Relaxed structures: Pnma Ca3SiO(110) on P63mc ZnO(0001)A

1 cell of Ca3SiO(110) on 8 of ZnO(0001)A, with [001] along [11-20]; the film is strained by −2.5% and −2.8% in the plane and +1.4% along its normal. The learned potential PET-MAD placed the film on the substrate, for up to three pairs of terminations. DFT then relaxed up to 6 Å on each side of the interface, with the rest of the substrate held and the rest of the film rigid, and the same atoms of each slab alone.

The interface (54 Ca, 90 O, 18 Si and 72 Zn atoms), relaxed in r2SCAN+rVV10:
234
Lattice="6.4641 0 0 0 11.1961 0 0 0 61.44" pbc="T T F"
Zn 4.852 2.805 6.587
Zn 1.62 8.403 6.587
O 4.848 1.049 7.42
O 3.323 3.683 7.424
O 6.37 3.686 7.421
O 1.616 6.647 7.42
O 0.091 9.281 7.424
O 3.138 9.284 7.421
O 1.618 0.936 7.503
O 4.85 6.534 7.503
Zn 1.617 4.669 7.824
Zn 4.849 10.267 7.824
Zn 0.112 1.801 8.196
Zn 3.119 1.805 8.194
Zn 4.846 4.797 8.199
Zn 3.344 7.399 8.196
Zn 6.351 7.403 8.194
Zn 1.614 10.395 8.199
O 1.617 4.664 9.899
O 4.849 10.262 9.899
O 3.227 1.868 10.141
O 6.459 1.868 10.14
O 4.847 4.663 10.142
O 3.227 7.466 10.14
O 6.46 7.466 10.141
O 1.615 10.261 10.142
Zn 1.614 0.933 10.733
Zn 4.846 0.889 10.689
Zn 0.038 3.752 10.691
Zn 3.193 3.752 10.691
Zn 1.614 6.487 10.689
Zn 4.846 6.531 10.733
Zn 3.27 9.35 10.691
Zn 6.425 9.35 10.691
O 1.616 0.933 12.676
O 4.848 0.933 12.676
O 0 3.732 12.676
O 3.232 3.732 12.676
O 1.616 6.531 12.676
O 4.848 6.531 12.676
O 0 9.33 12.676
O 3.232 9.33 12.676
Zn 0 1.866 13.301
Zn 3.232 1.866 13.301
Zn 1.616 4.665 13.301
Zn 4.848 4.665 13.301
Zn 0 7.464 13.301
Zn 3.232 7.464 13.301
Zn 1.616 10.263 13.301
Zn 4.848 10.263 13.301
O 0 1.866 15.277
O 3.232 1.866 15.277
O 1.616 4.665 15.277
O 4.848 4.665 15.277
O 0 7.464 15.277
O 3.232 7.464 15.277
O 1.616 10.263 15.277
O 4.848 10.263 15.277
Zn 1.616 0.933 15.902
Zn 4.848 0.933 15.902
Zn 0 3.732 15.902
Zn 3.232 3.732 15.902
Zn 1.616 6.531 15.902
Zn 4.848 6.531 15.902
Zn 0 9.33 15.902
Zn 3.232 9.33 15.902
O 1.616 0.933 17.877
O 4.848 0.933 17.877
O 0 3.732 17.877
O 3.232 3.732 17.877
O 1.616 6.531 17.877
O 4.848 6.531 17.877
O 0 9.33 17.877
O 3.232 9.33 17.877
Zn 0 1.866 18.503
Zn 3.232 1.866 18.503
Zn 1.616 4.665 18.503
Zn 4.848 4.665 18.503
Zn 0 7.464 18.503
Zn 3.232 7.464 18.503
Zn 1.616 10.263 18.503
Zn 4.848 10.263 18.503
O 0 1.866 20.478
O 3.232 1.866 20.478
O 1.616 4.665 20.478
O 4.848 4.665 20.478
O 0 7.464 20.478
O 3.232 7.464 20.478
O 1.616 10.263 20.478
O 4.848 10.263 20.478
Zn 1.616 0.933 21.104
Zn 4.848 0.933 21.104
Zn 0 3.732 21.104
Zn 3.232 3.732 21.104
Zn 1.616 6.531 21.104
Zn 4.848 6.531 21.104
Zn 0 9.33 21.104
Zn 3.232 9.33 21.104
O 1.616 0.933 23.079
O 4.848 0.933 23.079
O 0 3.732 23.079
O 3.232 3.732 23.079
O 1.616 6.531 23.079
O 4.848 6.531 23.079
O 0 9.33 23.079
O 3.232 9.33 23.079
Zn 0 1.866 23.705
Zn 3.232 1.866 23.705
Zn 1.616 4.665 23.705
Zn 4.848 4.665 23.705
Zn 0 7.464 23.705
Zn 3.232 7.464 23.705
Zn 1.616 10.263 23.705
Zn 4.848 10.263 23.705
O 4.841 4.555 25.619
O 3.243 1.879 25.708
O 6.436 1.876 25.728
O 1.623 4.676 25.741
O 0.061 7.471 25.654
O 3.168 7.471 25.652
O 1.615 10.275 25.712
O 4.848 10.268 25.678
Zn 4.846 6.487 25.932
Zn 1.617 0.971 26.241
Zn 3.256 9.315 26.289
Zn 6.439 9.315 26.294
Zn 4.825 0.911 26.361
Zn 3.244 3.75 26.412
Zn 6.454 3.774 26.383
Zn 1.616 6.524 26.439
O 4.847 6.359 27.795
O 1.608 0.944 28.306
O 0.029 9.265 28.282
O 3.211 9.265 28.276
O 4.816 0.87 28.388
O 3.337 3.679 28.391
O 6.377 3.716 28.374
O 1.615 6.658 28.479
Zn 1.623 10.238 28.532
Zn 6.405 1.863 28.711
Zn 3.484 7.361 28.749
Zn 6.21 7.358 28.752
Zn 3.248 1.851 28.931
Zn 4.846 4.797 29.101
Ca 1.629 4.605 29.466
Ca 4.852 10.111 29.56
Si 4.836 6.702 30.695
Ca 1.619 7.429 30.84
O 1.617 5.16 31.708
O 4.87 10.478 31.756
Ca 3.288 0.273 32.829
Ca 1.576 3.121 32.828
Ca 6.443 0.171 32.94
Ca 4.793 8.629 32.925
Ca 6.407 5.745 33.028
Ca 3.273 5.717 33.079
Si 4.866 2.975 33.164
Si 1.646 8.736 33.347
O 1.629 1.236 34.264
O 4.854 6.772 34.454
Ca 3.232 2.199 35.641
Ca 0.001 2.087 35.723
Ca 0.022 7.801 35.671
Ca 1.736 10.568 35.734
Si 1.62 4.923 35.812
Ca 4.95 4.961 35.831
Ca 3.255 7.716 35.808
Si 4.857 10.557 35.813
O 4.842 3.063 37.125
O 1.61 8.662 37.126
Ca 6.385 9.676 38.349
Ca 3.239 4.126 38.425
Si 1.597 1.188 38.481
Ca 4.651 1.202 38.502
Ca 1.419 6.795 38.494
Si 4.829 6.806 38.515
Ca 0.009 3.871 38.566
Ca 3.154 9.519 38.644
O 1.609 4.931 39.871
O 4.841 10.529 39.871
Ca 0.067 0.345 41.095
Ca 1.805 3.066 41.243
Si 4.859 3.054 41.226
Ca 3.212 5.992 41.172
Ca 5.037 8.659 41.235
Ca 6.442 5.736 41.313
Si 1.627 8.673 41.26
Ca 3.297 0.186 41.391
O 1.61 1.2 42.616
O 4.842 6.798 42.616
Ca 6.385 2.214 43.839
Ca 3.239 7.86 43.915
Si 1.597 4.922 43.971
Ca 4.651 4.937 43.992
Ca 1.419 10.53 43.984
Si 4.829 10.541 44.005
Ca 3.154 2.057 44.134
Ca 0.009 7.606 44.057
O 4.841 3.068 45.361
O 1.609 8.666 45.361
Ca 0.067 4.08 46.585
Ca 5.037 1.198 46.725
Ca 1.805 6.801 46.734
Si 4.859 6.788 46.716
Ca 3.212 9.726 46.662
Si 1.627 1.211 46.75
Ca 6.442 9.47 46.803
Ca 3.297 3.92 46.881
O 1.61 4.935 48.106
O 4.842 10.533 48.106
Ca 3.144 0.357 49.323
Ca 6.385 5.949 49.329
Si 4.838 3.063 49.373
Si 1.571 8.636 49.429
Ca 4.663 8.664 49.476
Ca 6.36 0.244 49.591
Ca 1.373 3.071 49.552
Ca 3.225 5.697 49.565
O 4.844 6.784 50.809
O 1.577 1.168 50.894
Ca 3.428 2.168 51.963
Ca 1.742 10.352 52.011
Si 4.774 10.591 52.016
Si 1.728 4.745 52.232
Ca 3.064 7.381 52.166
Ca 5.236 4.943 52.256
Ca 6.246 8.007 52.288
Ca 0.091 2.019 52.651
O 4.831 3.068 53.418
O 1.724 8.628 53.538
Ca 3.675 9.444 54.564
Si 4.68 6.782 54.738
Ca 3.587 4.089 54.795
Ca 1.25 6.849 54.861

The strained slab of Pnma Ca3SiO(110) alone (54 Ca, 18 O and 18 Si atoms), relaxed in r2SCAN+rVV10:
90
Lattice="6.4641 0 0 0 11.1961 0 0 0 38.4" pbc="T T F"
Ca 1.912 6.726 6.934
Si 4.991 6.784 7.027
Ca 6.057 9.479 6.997
Ca 6.005 4.115 7.202
O 1.461 4.928 8.258
O 4.844 10.49 8.398
Ca 3.133 0.344 9.195
Ca 3.421 5.554 9.445
Ca 4.453 8.617 9.543
Ca 0.134 6.148 9.645
Si 1.47 8.786 9.575
Si 4.905 2.976 9.747
Ca 1.465 3.205 9.785
Ca 6.246 0.172 9.855
O 1.626 1.19 10.909
O 4.794 6.766 10.978
Ca 3.304 2.11 12.223
Ca 4.992 4.899 12.326
Ca 6.353 7.88 12.286
Ca 1.831 10.483 12.257
Si 1.622 4.904 12.354
Ca 3.162 7.548 12.395
Si 4.83 10.513 12.422
Ca 0.064 2.002 12.489
O 4.829 3.042 13.699
O 1.597 8.64 13.699
Ca 6.373 9.655 14.922
Ca 3.227 4.105 14.999
Si 1.584 1.167 15.054
Ca 4.638 1.181 15.076
Ca 6.46 3.85 15.14
Ca 1.407 6.774 15.067
Si 4.816 6.785 15.088
Ca 3.141 9.497 15.217
O 1.596 4.91 16.445
O 4.828 10.508 16.444
Ca 0.054 0.324 17.668
Ca 3.199 5.971 17.746
Ca 1.792 3.045 17.817
Si 4.847 3.033 17.799
Ca 5.024 8.638 17.808
Si 1.615 8.652 17.833
Ca 6.43 5.714 17.886
Ca 3.284 0.165 17.964
O 1.597 1.179 19.189
O 4.829 6.777 19.189
Ca 6.373 2.193 20.412
Si 1.584 4.901 20.544
Ca 3.227 7.839 20.489
Ca 4.638 4.915 20.566
Ca 6.46 7.585 20.63
Ca 1.407 10.509 20.558
Si 4.816 10.52 20.578
Ca 3.141 2.036 20.707
O 4.828 3.046 21.935
O 1.596 8.644 21.935
Ca 0.054 4.059 23.159
Ca 3.199 9.705 23.236
Si 1.615 1.19 23.323
Ca 5.024 1.177 23.299
Ca 1.792 6.78 23.307
Si 4.847 6.767 23.289
Ca 6.43 9.449 23.377
Ca 3.284 3.899 23.454
O 1.597 4.913 24.68
O 4.829 10.511 24.679
Ca 3.132 0.336 25.896
Si 4.825 3.042 25.946
Ca 6.373 5.928 25.902
Si 1.558 8.615 26.003
Ca 4.651 8.643 26.049
Ca 1.361 3.05 26.125
Ca 3.213 5.676 26.138
Ca 6.348 0.223 26.164
O 4.831 6.763 27.382
O 1.565 1.146 27.467
Ca 3.415 2.147 28.536
Ca 1.729 10.331 28.585
Si 4.761 10.569 28.589
Ca 3.051 7.36 28.74
Si 1.715 4.723 28.805
Ca 5.223 4.922 28.83
Ca 6.233 7.985 28.861
Ca 0.078 1.998 29.225
O 4.819 3.047 29.992
O 1.711 8.606 30.112
Ca 3.662 9.423 31.137
Si 4.668 6.761 31.311
Ca 3.575 4.067 31.369
Ca 1.238 6.827 31.435

The interface (54 Ca, 90 O, 18 Si and 72 Zn atoms), relaxed in r2SCAN+rVV10:
234
Lattice="6.4641 0 0 0 11.1961 0 0 0 61.44" pbc="T T F"
Zn 4.852 2.805 6.571
Zn 1.62 8.403 6.571
O 4.848 1.049 7.404
O 3.323 3.683 7.407
O 6.37 3.686 7.405
O 1.616 6.647 7.404
O 0.091 9.281 7.407
O 3.138 9.284 7.405
O 1.618 0.936 7.487
O 4.85 6.534 7.487
Zn 1.617 4.669 7.808
Zn 4.849 10.267 7.808
Zn 0.112 1.801 8.179
Zn 3.119 1.805 8.178
Zn 4.846 4.797 8.182
Zn 3.344 7.399 8.179
Zn 6.351 7.403 8.178
Zn 1.614 10.395 8.182
O 1.617 4.664 9.883
O 4.849 10.262 9.883
O 3.227 1.868 10.125
O 6.459 1.868 10.124
O 4.847 4.663 10.126
O 3.227 7.466 10.124
O 6.46 7.466 10.125
O 1.615 10.261 10.126
Zn 1.614 0.933 10.717
Zn 4.846 0.889 10.673
Zn 0.038 3.752 10.675
Zn 3.193 3.752 10.675
Zn 1.614 6.487 10.673
Zn 4.846 6.531 10.717
Zn 3.27 9.35 10.675
Zn 6.425 9.35 10.675
O 1.616 0.933 12.659
O 4.848 0.933 12.659
O 0 3.732 12.659
O 3.232 3.732 12.659
O 1.616 6.531 12.659
O 4.848 6.531 12.659
O 0 9.33 12.659
O 3.232 9.33 12.659
Zn 0 1.866 13.285
Zn 3.232 1.866 13.285
Zn 1.616 4.665 13.285
Zn 4.848 4.665 13.285
Zn 0 7.464 13.285
Zn 3.232 7.464 13.285
Zn 1.616 10.263 13.285
Zn 4.848 10.263 13.285
O 0 1.866 15.26
O 3.232 1.866 15.26
O 1.616 4.665 15.26
O 4.848 4.665 15.26
O 0 7.464 15.26
O 3.232 7.464 15.26
O 1.616 10.263 15.26
O 4.848 10.263 15.26
Zn 1.616 0.933 15.886
Zn 4.848 0.933 15.886
Zn 0 3.732 15.886
Zn 3.232 3.732 15.886
Zn 1.616 6.531 15.886
Zn 4.848 6.531 15.886
Zn 0 9.33 15.886
Zn 3.232 9.33 15.886
O 1.616 0.933 17.861
O 4.848 0.933 17.861
O 0 3.732 17.861
O 3.232 3.732 17.861
O 1.616 6.531 17.861
O 4.848 6.531 17.861
O 0 9.33 17.861
O 3.232 9.33 17.861
Zn 0 1.866 18.486
Zn 3.232 1.866 18.486
Zn 1.616 4.665 18.486
Zn 4.848 4.665 18.486
Zn 0 7.464 18.486
Zn 3.232 7.464 18.486
Zn 1.616 10.263 18.486
Zn 4.848 10.263 18.486
O 0 1.866 20.462
O 3.232 1.866 20.462
O 1.616 4.665 20.462
O 4.848 4.665 20.462
O 0 7.464 20.462
O 3.232 7.464 20.462
O 1.616 10.263 20.462
O 4.848 10.263 20.462
Zn 1.616 0.933 21.087
Zn 4.848 0.933 21.087
Zn 0 3.732 21.087
Zn 3.232 3.732 21.087
Zn 1.616 6.531 21.087
Zn 4.848 6.531 21.087
Zn 0 9.33 21.087
Zn 3.232 9.33 21.087
O 1.616 0.933 23.063
O 4.848 0.933 23.063
O 0 3.732 23.063
O 3.232 3.732 23.063
O 1.616 6.531 23.063
O 4.848 6.531 23.063
O 0 9.33 23.063
O 3.232 9.33 23.063
Zn 0 1.866 23.688
Zn 3.232 1.866 23.688
Zn 1.616 4.665 23.688
Zn 4.848 4.665 23.688
Zn 0 7.464 23.688
Zn 3.232 7.464 23.688
Zn 1.616 10.263 23.688
Zn 4.848 10.263 23.688
O 3.259 1.867 25.639
O 6.369 1.878 25.632
O 1.623 10.146 25.601
O 1.601 4.677 25.663
O 4.822 4.678 25.693
O 0.028 7.467 25.711
O 3.217 7.481 25.678
O 4.825 10.27 25.726
Zn 1.583 0.881 25.912
Zn 4.835 6.577 26.229
Zn 0.006 3.725 26.264
Zn 3.186 3.713 26.27
Zn 4.817 0.922 26.417
Zn 1.652 6.517 26.364
Zn 3.21 9.331 26.424
Zn 0.003 9.371 26.355
O 1.501 0.749 27.775
O 6.39 3.681 28.245
O 3.209 3.645 28.262
O 4.843 6.546 28.274
O 0.063 9.303 28.341
O 1.668 6.491 28.38
O 3.103 9.265 28.398
O 4.75 1.061 28.455
Zn 4.786 4.65 28.489
Zn 0.053 7.449 28.644
Zn 2.871 1.745 28.703
Zn 0.153 1.777 28.732
Zn 3.231 7.449 29.084
Zn 1.585 10.382 29.077
Ca 4.828 10.2 29.435
Ca 1.568 4.532 29.519
Si 1.476 1.107 30.667
Ca 4.695 1.849 30.79
O 1.339 4.909 31.709
O 4.654 10.786 31.671
Ca 4.494 8.739 32.73
Ca 2.924 5.836 32.841
Ca 6.208 5.887 32.751
Ca 1.306 3.062 32.876
Ca 6.339 0.089 33.005
Ca 3.021 0.243 33.031
Si 1.369 8.603 33.131
Si 4.603 3.175 33.3
O 4.586 6.87 34.207
O 1.377 1.211 34.412
Ca 2.974 2.254 35.647
Ca 6.191 7.843 35.577
Ca 6.205 2.144 35.735
Ca 4.692 5.01 35.673
Ca 2.966 7.721 35.665
Si 1.353 4.996 35.775
Ca 1.469 10.598 35.79
Si 4.6 10.562 35.776
O 4.58 3.102 37.077
O 1.348 8.7 37.077
Ca 2.892 4.116 38.3
Ca 4.39 1.235 38.446
Si 4.567 6.824 38.432
Ca 6.21 9.762 38.377
Si 1.335 1.246 38.466
Ca 1.157 6.838 38.454
Ca 2.979 9.507 38.518
Ca 6.124 3.959 38.596
O 1.347 4.969 39.823
O 4.579 10.567 39.823
Ca 3.037 5.981 41.047
Ca 6.183 0.432 41.124
Ca 1.543 3.099 41.187
Si 4.598 3.113 41.212
Si 1.366 8.69 41.177
Ca 4.776 8.703 41.195
Ca 2.949 0.175 41.265
Ca 6.267 5.822 41.342
O 1.348 1.238 42.567
O 4.58 6.836 42.568
Ca 2.892 7.85 43.791
Ca 6.21 2.3 43.867
Ca 4.39 4.97 43.936
Ca 1.157 10.573 43.944
Si 4.567 10.559 43.922
Ca 2.979 2.046 44.008
Si 1.335 4.981 43.956
Ca 6.124 7.693 44.086
O 4.579 3.106 45.313
O 1.347 8.704 45.313
Ca 3.037 9.716 46.537
Ca 6.183 4.166 46.614
Si 1.366 1.228 46.667
Ca 4.776 1.241 46.685
Ca 1.543 6.834 46.677
Si 4.598 6.847 46.702
Ca 2.949 3.91 46.755
Ca 6.267 9.556 46.832
O 1.348 4.972 48.057
O 4.58 10.571 48.058
Ca 2.892 0.389 49.281
Si 4.567 3.115 49.348
Ca 6.166 5.999 49.324
Si 1.364 8.717 49.344
Ca 1.124 3.107 49.403
Ca 2.945 5.847 49.547
Ca 4.374 8.716 49.486
Ca 6.138 0.215 49.619
O 1.346 1.258 50.769
O 4.604 6.829 50.874
Ca 3.075 2.281 51.823
Ca 6.411 7.888 51.92
Si 1.382 5.008 51.973
Ca 4.806 4.897 52.197
Si 4.715 10.528 52.159
Ca 1.687 10.653 52.264
Ca 6.306 2.149 52.447
Ca 3.068 7.734 52.537
O 1.35 8.745 53.385
O 4.311 3.079 53.519
Ca 2.334 3.89 54.525
Ca 4.29 1.153 54.726
Si 1.286 1.208 54.83
Ca 0.255 9.7 54.9

The strained slab of Pnma Ca3SiO(110) alone (54 Ca, 18 O and 18 Si atoms), relaxed in r2SCAN+rVV10:
90
Lattice="6.4641 0 0 0 11.1961 0 0 0 38.4" pbc="T T F"
Si 1.332 1.258 6.937
Ca 2.339 3.958 6.853
Ca 4.784 1.327 7.011
Ca 0.266 9.776 7.226
O 4.789 10.596 8.249
O 1.291 4.93 8.386
Ca 6.03 5.904 9.245
Ca 2.796 0.298 9.292
Ca 1.008 3.046 9.551
Si 4.381 3.146 9.569
Ca 4.35 8.801 9.626
Si 1.261 8.656 9.746
Ca 2.693 5.804 9.827
Ca 6.022 0.273 9.903
O 4.519 6.829 10.877
O 1.313 1.213 11.002
Ca 3.028 2.208 12.135
Ca 6.197 7.779 12.212
Ca 4.726 4.932 12.267
Ca 1.502 10.538 12.335
Si 1.304 4.939 12.406
Si 4.556 10.538 12.385
Ca 2.972 7.65 12.455
Ca 6.302 2.111 12.561
O 4.54 3.078 13.701
O 1.308 8.676 13.7
Ca 2.851 4.092 14.924
Ca 6.169 9.738 15
Si 1.295 1.222 15.09
Ca 4.349 1.212 15.069
Ca 1.117 6.814 15.077
Si 4.527 6.8 15.056
Ca 2.939 9.483 15.142
Ca 6.084 3.935 15.219
O 1.307 4.945 16.446
O 4.539 10.543 16.446
Ca 6.142 0.408 17.747
Ca 2.997 5.958 17.67
Ca 1.503 3.076 17.81
Si 4.557 3.089 17.835
Si 1.325 8.666 17.801
Ca 4.735 8.679 17.819
Ca 2.908 0.152 17.888
Ca 6.227 5.798 17.965
O 1.308 1.214 19.191
O 4.54 6.812 19.191
Ca 2.851 7.827 20.414
Ca 6.169 2.277 20.49
Si 4.527 10.535 20.546
Ca 2.939 2.022 20.632
Ca 4.349 4.946 20.559
Si 1.295 4.957 20.58
Ca 1.117 10.549 20.567
Ca 6.084 7.669 20.709
O 4.539 3.082 21.936
O 1.307 8.68 21.936
Ca 6.142 4.143 23.237
Ca 2.997 9.692 23.16
Si 1.325 1.205 23.291
Ca 4.735 1.217 23.309
Ca 1.503 6.81 23.3
Si 4.557 6.824 23.325
Ca 2.908 3.886 23.378
Ca 6.227 9.533 23.456
O 1.308 4.949 24.681
O 4.54 10.547 24.681
Ca 2.851 0.365 25.904
Ca 6.125 5.975 25.947
Ca 1.084 3.083 26.026
Si 4.527 3.092 25.971
Si 1.323 8.693 25.967
Ca 4.333 8.693 26.11
Ca 6.098 0.191 26.242
Ca 2.905 5.824 26.17
O 1.306 1.234 27.392
O 4.564 6.805 27.497
Ca 3.035 2.257 28.447
Ca 6.371 7.865 28.544
Si 1.342 4.984 28.596
Ca 4.766 4.873 28.821
Si 4.675 10.504 28.783
Ca 1.647 10.629 28.887
Ca 6.265 2.125 29.071
Ca 3.028 7.71 29.16
O 1.31 8.721 30.008
O 4.271 3.055 30.142
Ca 2.294 3.866 31.148
Ca 4.25 1.129 31.349
Si 1.246 1.185 31.453
Ca 0.215 9.676 31.524

The interface (54 Ca, 90 O, 18 Si and 72 Zn atoms), relaxed in r2SCAN+rVV10:
234
Lattice="6.4641 0 0 0 11.1961 0 0 0 61.44" pbc="T T F"
Zn 4.852 2.805 6.53
Zn 1.62 8.403 6.53
O 1.618 0.936 7.446
O 4.848 1.049 7.363
O 3.323 3.683 7.367
O 6.37 3.686 7.365
O 4.85 6.534 7.446
O 1.616 6.647 7.363
O 0.091 9.281 7.367
O 3.138 9.284 7.365
Zn 1.617 4.669 7.768
Zn 4.849 10.267 7.768
Zn 0.112 1.801 8.139
Zn 3.119 1.805 8.137
Zn 4.846 4.797 8.142
Zn 3.344 7.399 8.139
Zn 6.351 7.403 8.137
Zn 1.614 10.395 8.142
O 1.617 4.664 9.842
O 4.849 10.262 9.842
O 3.227 1.868 10.085
O 6.459 1.868 10.083
O 4.847 4.663 10.085
O 3.227 7.466 10.083
O 6.46 7.466 10.085
O 1.615 10.261 10.085
Zn 4.846 0.889 10.632
Zn 0.038 3.752 10.634
Zn 3.193 3.752 10.634
Zn 1.614 6.487 10.632
Zn 3.27 9.35 10.634
Zn 6.425 9.35 10.634
Zn 1.614 0.933 10.676
Zn 4.846 6.531 10.676
O 1.616 0.933 12.619
O 4.848 0.933 12.619
O 0 3.732 12.619
O 3.232 3.732 12.619
O 1.616 6.531 12.619
O 4.848 6.531 12.619
O 0 9.33 12.619
O 3.232 9.33 12.619
Zn 0 1.866 13.244
Zn 3.232 1.866 13.244
Zn 1.616 4.665 13.244
Zn 4.848 4.665 13.244
Zn 0 7.464 13.244
Zn 3.232 7.464 13.244
Zn 1.616 10.263 13.244
Zn 4.848 10.263 13.244
O 0 1.866 15.22
O 3.232 1.866 15.22
O 1.616 4.665 15.22
O 4.848 4.665 15.22
O 0 7.464 15.22
O 3.232 7.464 15.22
O 1.616 10.263 15.22
O 4.848 10.263 15.22
Zn 1.616 0.933 15.845
Zn 4.848 0.933 15.845
Zn 0 3.732 15.845
Zn 3.232 3.732 15.845
Zn 1.616 6.531 15.845
Zn 4.848 6.531 15.845
Zn 0 9.33 15.845
Zn 3.232 9.33 15.845
O 1.616 0.933 17.821
O 4.848 0.933 17.821
O 0 3.732 17.821
O 3.232 3.732 17.821
O 1.616 6.531 17.821
O 4.848 6.531 17.821
O 0 9.33 17.821
O 3.232 9.33 17.821
Zn 0 1.866 18.446
Zn 3.232 1.866 18.446
Zn 1.616 4.665 18.446
Zn 4.848 4.665 18.446
Zn 0 7.464 18.446
Zn 3.232 7.464 18.446
Zn 1.616 10.263 18.446
Zn 4.848 10.263 18.446
O 0 1.866 20.422
O 3.232 1.866 20.422
O 1.616 4.665 20.422
O 4.848 4.665 20.422
O 0 7.464 20.422
O 3.232 7.464 20.422
O 1.616 10.263 20.422
O 4.848 10.263 20.422
Zn 1.616 0.933 21.047
Zn 4.848 0.933 21.047
Zn 0 3.732 21.047
Zn 3.232 3.732 21.047
Zn 1.616 6.531 21.047
Zn 4.848 6.531 21.047
Zn 0 9.33 21.047
Zn 3.232 9.33 21.047
O 1.616 0.933 23.023
O 4.848 0.933 23.023
O 0 3.732 23.023
O 3.232 3.732 23.023
O 1.616 6.531 23.023
O 4.848 6.531 23.023
O 0 9.33 23.023
O 3.232 9.33 23.023
Zn 0 1.866 23.648
Zn 3.232 1.866 23.648
Zn 1.616 4.665 23.648
Zn 4.848 4.665 23.648
Zn 0 7.464 23.648
Zn 3.232 7.464 23.648
Zn 1.616 10.263 23.648
Zn 4.848 10.263 23.648
O 3.288 1.898 25.57
O 6.386 1.895 25.571
O 1.616 4.632 25.636
O 1.627 10.222 25.612
O 4.837 4.619 25.668
O 0.02 7.475 25.659
O 4.832 10.305 25.657
O 3.23 7.502 25.769
Zn 1.607 0.981 25.931
Zn 4.88 6.481 26.122
Zn 1.597 6.455 26.242
Zn 6.442 9.384 26.238
Zn 0.027 3.683 26.321
Zn 3.19 3.675 26.346
Zn 3.245 9.439 26.343
Zn 4.835 0.983 26.362
O 1.593 1.116 27.794
O 4.904 6.484 28.225
O 0.046 9.357 28.226
O 4.816 1.129 28.299
O 0.012 3.73 28.303
O 3.213 3.685 28.331
O 1.631 6.512 28.315
Zn 3.273 7.459 28.273
Zn 0.032 7.505 28.536
O 3.182 9.352 28.492
Zn 4.833 4.566 28.605
Zn 1.535 10.601 28.671
Zn 3.078 1.791 28.994
Zn 0.083 1.867 28.951
Ca 5.02 10.503 29.506
Ca 1.616 4.59 29.594
Si 1.477 0.808 30.651
Ca 2.487 9.096 30.824
O 4.406 10.039 31.712
O 1.36 4.723 31.814
Ca 1.184 2.782 32.811
Ca 6.177 5.644 32.84
Ca 6.308 11.032 32.882
Ca 3.173 0.277 32.997
Ca 2.87 5.48 33.202
Si 4.61 2.9 33.306
Si 1.382 8.301 33.344
Ca 4.544 8.513 33.327
O 1.373 0.922 34.392
O 4.618 6.518 34.444
Ca 6.172 1.757 35.761
Ca 2.913 1.998 35.76
Ca 4.776 4.641 35.801
Ca 6.293 7.426 35.77
Ca 1.512 10.251 35.757
Si 1.392 4.676 35.947
Si 4.626 10.243 35.854
Ca 3.043 7.363 35.963
O 4.615 2.785 37.195
O 1.383 8.383 37.195
Ca 6.158 9.397 38.418
Ca 3.012 3.847 38.495
Si 1.37 0.909 38.55
Ca 4.424 0.923 38.572
Ca 6.246 3.592 38.636
Ca 1.192 6.516 38.563
Si 4.602 6.527 38.584
Ca 2.927 9.24 38.713
O 1.382 4.652 39.941
O 4.614 10.25 39.941
Ca 6.304 0.067 41.164
Ca 2.985 5.713 41.242
Ca 1.578 2.788 41.313
Si 4.633 2.775 41.295
Si 1.401 8.394 41.329
Ca 4.81 8.381 41.304
Ca 6.216 5.457 41.382
Ca 3.07 11.103 41.46
O 1.383 0.921 42.685
O 4.615 6.519 42.685
Ca 6.158 1.935 43.908
Si 1.37 4.644 44.04
Ca 3.012 7.582 43.985
Ca 4.424 4.658 44.062
Ca 6.246 7.327 44.126
Ca 1.192 10.251 44.053
Si 4.602 10.262 44.074
Ca 2.927 1.778 44.204
O 4.614 2.789 45.431
O 1.382 8.387 45.431
Ca 6.304 3.801 46.655
Ca 2.985 9.447 46.732
Si 1.401 0.932 46.819
Ca 4.81 0.919 46.795
Ca 1.578 6.522 46.803
Si 4.633 6.51 46.785
Ca 6.216 9.191 46.873
Ca 3.07 3.641 46.95
O 1.383 4.656 48.175
O 4.615 10.254 48.175
Ca 6.158 5.67 49.398
Si 1.39 8.367 49.418
Ca 3.121 0.182 49.541
Ca 1.214 2.793 49.541
Si 4.607 2.803 49.517
Ca 6.384 10.982 49.534
Ca 4.39 8.406 49.622
Ca 2.892 5.592 49.684
O 1.419 0.928 50.888
O 4.586 6.5 50.967
Ca 6.444 7.504 52.02
Ca 4.754 4.492 52.089
Si 1.311 4.739 52.102
Ca 6.048 1.511 52.186
Si 4.737 10.077 52.273
Ca 1.77 10.284 52.33
Ca 2.748 2.182 52.426
Ca 3.111 7.358 52.733
O 1.379 8.402 53.484
O 4.726 2.749 53.604
Ca 0.184 3.563 54.644
Si 1.21 0.907 54.809
Ca 4.274 0.938 54.903
Ca 0.142 9.402 54.874
